Relaxed structures from a DFT study of the reaction BH2* → BH* + H* (decomposition of an adsorbed fragment; the group's H moves to a surface Ge atom that is bonded to its site, and its B atom bonds to a surface Ge atom that is bonded to its site) at neighbouring atoms of two dimers in one row (Ge-BH2 and Ge-H) on otherwise clean Ge(001)-2×1

They can include metastable forms and reference structures, such as a clean host or a free molecule. Learned potentials proposed many of the starting structures, and made any amorphous part.

A slab (BGe112H35), relaxed in r2SCAN+rVV10 with the first 64 atoms held:
148
Lattice="16.001 0 0 0 16.001 0 0 0 25" pbc="T T F"
H 2 0.829 6
H 6 0.829 6
H 10.001 0.829 6
H 14.001 0.829 6
H 2 3.171 6
H 6 3.171 6
H 10.001 3.171 6
H 14.001 3.171 6
H 2 4.829 6
H 6 4.829 6
H 10.001 4.829 6
H 14.001 4.829 6
H 2 7.171 6
H 6 7.171 6
H 10.001 7.171 6
H 14.001 7.171 6
H 2 8.83 6
H 6 8.83 6
H 10.001 8.83 6
H 14.001 8.83 6
H 2 11.172 6
H 6 11.172 6
H 10.001 11.172 6
H 14.001 11.172 6
H 2 12.83 6
H 6 12.83 6
H 10.001 12.83 6
H 14.001 12.83 6
H 2 15.172 6
H 6 15.172 6
H 10.001 15.172 6
H 14.001 15.172 6
Ge 2 2 7
Ge 6 2 7
Ge 10.001 2 7
Ge 14.001 2 7
Ge 2 6 7
Ge 6 6 7
Ge 10.001 6 7
Ge 14.001 6 7
Ge 2 10.001 7
Ge 6 10.001 7
Ge 10.001 10.001 7
Ge 14.001 10.001 7
Ge 2 14.001 7
Ge 6 14.001 7
Ge 10.001 14.001 7
Ge 14.001 14.001 7
Ge 0 2 8.414
Ge 4 2 8.414
Ge 8.001 2 8.414
Ge 12.001 2 8.414
Ge 0 6 8.414
Ge 4 6 8.414
Ge 8.001 6 8.414
Ge 12.001 6 8.414
Ge 0 10.001 8.414
Ge 4 10.001 8.414
Ge 8.001 10.001 8.414
Ge 12.001 10.001 8.414
Ge 0 14.001 8.414
Ge 4 14.001 8.414
Ge 8.001 14.001 8.414
Ge 12.001 14.001 8.414
Ge 4.028 0.009 9.837
Ge 7.95 0.007 9.831
Ge 12.018 0.011 9.832
Ge 15.942 0.003 9.822
Ge 4.028 3.994 9.795
Ge 7.976 3.983 9.832
Ge 12.058 3.973 9.838
Ge 15.987 4.003 9.814
Ge 4.006 8.012 9.815
Ge 7.968 8 9.83
Ge 12.039 8.008 9.812
Ge 15.944 8.005 9.821
Ge 4.059 11.996 9.826
Ge 7.979 12 9.825
Ge 12.036 11.994 9.841
Ge 15.978 12 9.826
Ge 1.973 0 11.145
Ge 2.021 4.007 11.143
Ge 1.97 8.006 11.146
Ge 10.017 8.011 11.135
Ge 2.027 12.002 11.142
Ge 10.017 3.968 11.175
Ge 9.994 11.926 11.172
Ge 9.976 15.989 11.167
Ge 13.978 0.006 11.332
Ge 5.98 4.006 11.271
Ge 14.042 4.025 11.318
Ge 5.971 8.044 11.29
Ge 13.986 8.023 11.325
Ge 6.027 11.99 11.333
Ge 14.02 11.99 11.329
Ge 6 0.024 11.355
Ge 1.994 2.005 12.525
Ge 2.021 6.004 12.536
Ge 10.147 5.99 12.473
Ge 1.994 10.006 12.538
Ge 1.998 14.002 12.535
Ge 10.003 13.969 12.497
Ge 9.994 9.954 12.598
Ge 9.956 1.905 12.706
Ge 5.94 6.019 12.667
Ge 14.035 2.028 12.77
Ge 5.97 2.065 12.807
Ge 14.019 6.022 12.774
Ge 6.024 9.996 12.826
Ge 13.957 10.009 12.812
Ge 5.984 14.003 12.777
Ge 13.999 13.998 12.776
Ge 8.12 6.064 13.737
Ge 0.099 1.886 14.128
Ge 3.886 2.158 14.135
Ge 11.994 2.286 14.149
Ge 3.937 5.89 14.13
Ge 11.946 5.953 14.108
Ge 0.097 6.143 14.117
Ge 0.068 9.873 14.122
Ge 3.916 10.147 14.125
Ge 11.901 13.843 14.086
Ge 3.91 13.876 14.13
Ge 8.097 13.976 14.054
Ge 0.08 14.128 14.121
Ge 8.113 9.969 14.198
Ge 11.867 10.14 14.151
Ge 7.965 2.401 14.309
Ge 3.013 0.01 14.907
Ge 11.298 0.084 14.863
Ge 8.818 0.18 14.919
Ge 0.993 4.021 14.916
Ge 3.022 8.02 14.909
Ge 0.976 11.998 14.913
Ge 11.334 8.018 15.269
Ge 8.847 7.881 15.431
Ge 8.881 12.024 15.405
Ge 8.977 4.357 15.523
Ge 0.622 0.002 15.731
Ge 0.631 8.007 15.735
Ge 3.37 12.008 15.746
Ge 3.387 4.026 15.754
Ge 11.515 4.134 15.755
Ge 11.431 12.028 15.785
B 7.929 6.093 15.895
H 6.76 6.074 16.143
H 11.838 7.959 16.726
H 8.131 12.104 16.754

A slab (BGe112H35), relaxed in r2SCAN+rVV10 with the first 64 atoms held:
148
Lattice="16.001 0 0 0 16.001 0 0 0 25" pbc="T T F"
H 2 0.829 6
H 6 0.829 6
H 10.001 0.829 6
H 14.001 0.829 6
H 2 3.171 6
H 6 3.171 6
H 10.001 3.171 6
H 14.001 3.171 6
H 2 4.829 6
H 6 4.829 6
H 10.001 4.829 6
H 14.001 4.829 6
H 2 7.171 6
H 6 7.171 6
H 10.001 7.171 6
H 14.001 7.171 6
H 2 8.83 6
H 6 8.83 6
H 10.001 8.83 6
H 14.001 8.83 6
H 2 11.172 6
H 6 11.172 6
H 10.001 11.172 6
H 14.001 11.172 6
H 2 12.83 6
H 6 12.83 6
H 10.001 12.83 6
H 14.001 12.83 6
H 2 15.172 6
H 6 15.172 6
H 10.001 15.172 6
H 14.001 15.172 6
Ge 2 2 7
Ge 6 2 7
Ge 10.001 2 7
Ge 14.001 2 7
Ge 2 6 7
Ge 6 6 7
Ge 10.001 6 7
Ge 14.001 6 7
Ge 2 10.001 7
Ge 6 10.001 7
Ge 10.001 10.001 7
Ge 14.001 10.001 7
Ge 2 14.001 7
Ge 6 14.001 7
Ge 10.001 14.001 7
Ge 14.001 14.001 7
Ge 0 2 8.414
Ge 4 2 8.414
Ge 8.001 2 8.414
Ge 12.001 2 8.414
Ge 0 6 8.414
Ge 4 6 8.414
Ge 8.001 6 8.414
Ge 12.001 6 8.414
Ge 0 10.001 8.414
Ge 4 10.001 8.414
Ge 8.001 10.001 8.414
Ge 12.001 10.001 8.414
Ge 0 14.001 8.414
Ge 4 14.001 8.414
Ge 8.001 14.001 8.414
Ge 12.001 14.001 8.414
Ge 4.026 0 9.835
Ge 7.952 0 9.836
Ge 12.016 0 9.826
Ge 15.936 0 9.826
Ge 4.052 3.995 9.812
Ge 7.985 4.009 9.834
Ge 12.05 4.009 9.836
Ge 15.991 3.996 9.816
Ge 4.012 8 9.817
Ge 7.946 8.001 9.82
Ge 12.031 8 9.815
Ge 15.947 8 9.816
Ge 4.052 12.006 9.812
Ge 7.986 11.993 9.834
Ge 12.05 11.991 9.837
Ge 15.991 12.005 9.816
Ge 1.968 0 11.143
Ge 2.029 3.994 11.143
Ge 1.972 8.001 11.143
Ge 9.991 8 11.132
Ge 2.029 12.009 11.143
Ge 9.99 0.001 11.157
Ge 10.02 3.978 11.186
Ge 10.02 12.024 11.189
Ge 5.985 0 11.349
Ge 13.968 0 11.331
Ge 6.011 3.963 11.31
Ge 14.035 3.971 11.31
Ge 5.974 8.001 11.311
Ge 13.983 8.001 11.318
Ge 6.011 12.037 11.309
Ge 14.034 12.029 11.311
Ge 1.996 1.998 12.538
Ge 1.996 5.999 12.526
Ge 1.996 10.004 12.525
Ge 1.996 14.004 12.54
Ge 9.969 1.982 12.563
Ge 10.003 6.055 12.556
Ge 10.009 9.946 12.554
Ge 9.97 14.021 12.566
Ge 5.947 5.977 12.728
Ge 14.029 5.975 12.74
Ge 5.948 10.025 12.729
Ge 14.03 10.024 12.742
Ge 6.028 1.995 12.821
Ge 13.968 1.992 12.801
Ge 6.028 14.006 12.819
Ge 13.968 14.008 12.8
Ge 8.033 5.859 14.035
Ge 8.036 10.134 14.033
Ge 0.068 1.862 14.122
Ge 3.916 2.125 14.124
Ge 11.881 2.133 14.147
Ge 11.95 5.773 14.07
Ge 3.904 5.857 14.126
Ge 0.085 6.115 14.114
Ge 0.087 9.882 14.114
Ge 3.903 10.144 14.125
Ge 11.951 10.224 14.072
Ge 3.918 13.874 14.125
Ge 11.883 13.866 14.15
Ge 0.067 14.135 14.123
Ge 8.121 1.917 14.157
Ge 8.12 14.08 14.157
Ge 3.009 -0.001 14.913
Ge 10.969 -0.001 14.905
Ge 0.978 3.983 14.91
Ge 3.018 8.001 14.893
Ge 0.978 12.014 14.912
Ge 11.6 7.996 15.013
Ge 8.424 7.996 15.138
Ge 8.828 3.945 15.361
Ge 8.827 12.049 15.359
Ge 3.37 3.989 15.743
Ge 0.62 7.998 15.718
Ge 3.371 12.012 15.744
Ge 0.616 15.999 15.737
Ge 8.598 15.999 15.713
Ge 11.378 3.999 15.771
Ge 11.377 11.999 15.772
B 10.047 8.012 16.291
H 8.104 4.045 16.721
H 8.103 11.948 16.719
H 10.132 8.047 17.477

A slab (BGe112H35), relaxed in r2SCAN+rVV10 with the first 64 atoms held:
148
Lattice="16.001 0 0 0 16.001 0 0 0 25" pbc="T T F"
H 2 0.829 6
H 6 0.829 6
H 10.001 0.829 6
H 14.001 0.829 6
H 2 3.171 6
H 6 3.171 6
H 10.001 3.171 6
H 14.001 3.171 6
H 2 4.829 6
H 6 4.829 6
H 10.001 4.829 6
H 14.001 4.829 6
H 2 7.171 6
H 6 7.171 6
H 10.001 7.171 6
H 14.001 7.171 6
H 2 8.83 6
H 6 8.83 6
H 10.001 8.83 6
H 14.001 8.83 6
H 2 11.172 6
H 6 11.172 6
H 10.001 11.172 6
H 14.001 11.172 6
H 2 12.83 6
H 6 12.83 6
H 10.001 12.83 6
H 14.001 12.83 6
H 2 15.172 6
H 6 15.172 6
H 10.001 15.172 6
H 14.001 15.172 6
Ge 2 2 7
Ge 6 2 7
Ge 10.001 2 7
Ge 14.001 2 7
Ge 2 6 7
Ge 6 6 7
Ge 10.001 6 7
Ge 14.001 6 7
Ge 2 10.001 7
Ge 6 10.001 7
Ge 10.001 10.001 7
Ge 14.001 10.001 7
Ge 2 14.001 7
Ge 6 14.001 7
Ge 10.001 14.001 7
Ge 14.001 14.001 7
Ge 0 2 8.414
Ge 4 2 8.414
Ge 8.001 2 8.414
Ge 12.001 2 8.414
Ge 0 6 8.414
Ge 4 6 8.414
Ge 8.001 6 8.414
Ge 12.001 6 8.414
Ge 0 10.001 8.414
Ge 4 10.001 8.414
Ge 8.001 10.001 8.414
Ge 12.001 10.001 8.414
Ge 0 14.001 8.414
Ge 4 14.001 8.414
Ge 8.001 14.001 8.414
Ge 12.001 14.001 8.414
Ge 4.023 0.009 9.831
Ge 7.943 0.007 9.829
Ge 12.03 0.011 9.832
Ge 15.951 0.003 9.819
Ge 4.013 3.995 9.798
Ge 7.958 3.982 9.835
Ge 12.065 3.972 9.841
Ge 15.999 4 9.808
Ge 3.992 8.013 9.815
Ge 7.941 8 9.829
Ge 12.047 8.009 9.813
Ge 15.96 8.007 9.819
Ge 4.048 11.998 9.827
Ge 7.975 11.989 9.84
Ge 12.054 11.99 9.841
Ge 15.993 12.004 9.821
Ge 1.978 0.003 11.146
Ge 10.006 7.989 11.109
Ge 9.979 15.973 11.148
Ge 10.011 3.939 11.165
Ge 2.013 4.024 11.16
Ge 1.968 8.009 11.167
Ge 10.018 11.913 11.178
Ge 2.021 11.995 11.158
Ge 13.989 0.011 11.332
Ge 5.964 4.024 11.28
Ge 14.057 4.026 11.31
Ge 5.95 8.049 11.301
Ge 13.998 8.029 11.317
Ge 6.012 11.989 11.34
Ge 14.039 12.004 11.323
Ge 5.992 0.03 11.35
Ge 1.995 2.006 12.519
Ge 10.109 5.972 12.46
Ge 2.02 10.012 12.548
Ge 1.995 14.009 12.533
Ge 9.999 13.958 12.489
Ge 2.045 6.008 12.553
Ge 9.95 9.901 12.618
Ge 9.959 1.873 12.711
Ge 5.871 6.03 12.692
Ge 14.066 2.034 12.769
Ge 5.943 2.072 12.798
Ge 14.09 6.03 12.757
Ge 5.941 10.004 12.843
Ge 14.037 10.02 12.801
Ge 5.959 14.012 12.771
Ge 14.024 14.007 12.78
Ge 8.074 6.096 13.728
Ge 11.992 5.929 14.049
Ge 8.082 13.998 14.03
Ge 0.122 1.901 14.14
Ge 3.873 2.167 14.144
Ge 12.015 2.318 14.129
Ge 0.136 6.185 14.147
Ge 11.942 10.247 14.14
Ge 3.898 13.869 14.14
Ge 11.903 13.901 14.061
Ge 0.098 14.133 14.138
Ge 3.879 5.972 14.166
Ge 0.117 9.851 14.151
Ge 8.047 10.004 14.19
Ge 3.849 10.061 14.158
Ge 7.95 2.405 14.287
Ge 11.16 8.071 14.85
Ge 3.014 0.011 14.911
Ge 11.293 0.13 14.863
Ge 8.818 0.201 14.904
Ge 1.019 4.046 14.903
Ge 1.004 11.994 14.902
Ge 8.76 7.921 15.439
Ge 3.203 8.017 15.361
Ge 8.839 12.052 15.389
Ge 8.989 4.362 15.49
Ge 0.622 0.012 15.742
Ge 3.395 4.052 15.736
Ge 11.522 4.158 15.747
Ge 3.38 11.983 15.726
Ge 0.653 8.014 15.81
Ge 11.384 12.097 15.77
B 7.93 6.066 15.878
H 6.772 6.06 16.168
H 3.908 8.012 16.737
H 8.113 12.122 16.749
